Relaxed structures: Pnma SrRuO3(010) on Pm-3m LaCd(100)

1 cell of SrRuO3(010) on 2 of LaCd(100), with [001] along [011]; the film is strained by −0.2% and −0.8% in the plane and +0.5% along its normal. The learned potential PET-MAD placed the film on the substrate, for up to three pairs of terminations. DFT then relaxed up to 6 Å on each side of the interface, with the rest of the substrate held and the rest of the film rigid, and the same atoms of each slab alone.

The interface (6 Cd, 6 La, 18 O, 6 Ru and 6 Sr atoms), relaxed in r2SCAN+rVV10:
42
Lattice="3.9053 3.9053 0 -3.9053 3.9053 0 0 0 34.56" pbc="T T F"
Cd -1.948 5.85 6.64
Cd 1.957 5.85 6.64
La 0.003 3.897 8.46
La 0.003 7.803 8.46
Cd -1.945 1.954 10.419
Cd -1.945 5.859 10.419
La 0.007 0.02 12.408
La -0.01 3.909 12.408
Cd 2.006 2.034 14.407
Cd 1.881 5.816 14.407
La 0.062 0.097 16.458
La -0.087 3.854 16.457
O 2.015 3.966 17.722
O -0.051 5.805 17.726
Ru -1.983 2.034 17.821
Ru 1.881 1.992 17.821
O -0.05 2.155 18.228
O -2.146 3.965 18.233
Sr -0.134 0.18 20.137
Sr -0.173 4.047 20.137
O 2.109 2.208 20.173
O 1.707 5.708 20.172
O -0.059 2.295 21.877
O -2.287 3.972 21.876
Ru -2.015 2.014 22.083
Ru 1.899 2.023 22.083
O 2.166 3.971 22.326
O -0.058 5.652 22.326
O 1.672 1.809 24.07
O -1.801 2.241 24.07
Sr 0.05 3.889 24.07
Sr 0.024 7.769 24.07
O 2.13 3.963 25.816
O -0.05 5.688 25.816
Ru -2.003 2.011 26.043
Ru 1.902 2.011 26.043
O -0.051 2.238 26.269
O -2.23 3.964 26.269
Sr -0.125 0.158 28.015
O 2.132 2.212 28.015
Sr -0.15 4.038 28.015
O 1.701 5.686 28.015

The strained slab of Pnma SrRuO3(010) alone (18 O, 6 Ru and 6 Sr atoms), relaxed in r2SCAN+rVV10:
30
Lattice="3.9053 3.9053 0 -3.9053 3.9053 0 0 0 24" pbc="T T F"
O 2.016 4.001 7.019
O -0.088 5.803 7.018
Ru 1.893 2.091 7.299
Ru 1.821 5.925 7.299
O -0.09 2.18 7.454
O -2.172 4.003 7.454
Sr -0.129 0.193 9.107
Sr -0.185 4.042 9.107
O 2.141 2.266 9.209
O 1.647 5.676 9.209
O -0.077 2.291 10.908
O -2.283 3.99 10.908
Ru -2.023 2.046 11.164
Ru 1.867 2.03 11.164
O 2.125 3.991 11.383
O -0.079 5.693 11.383
O 1.648 1.833 13.1
O -1.826 2.265 13.1
Sr 0.025 3.913 13.1
Sr 0 7.793 13.1
O 2.106 3.987 14.845
O -0.074 5.712 14.845
Ru -2.027 2.035 15.072
Ru 1.878 2.035 15.072
O -0.075 2.263 15.298
O -2.255 3.988 15.298
Sr -0.149 0.182 17.044
O 2.108 2.236 17.044
Sr -0.175 4.062 17.044
O 1.677 5.71 17.044
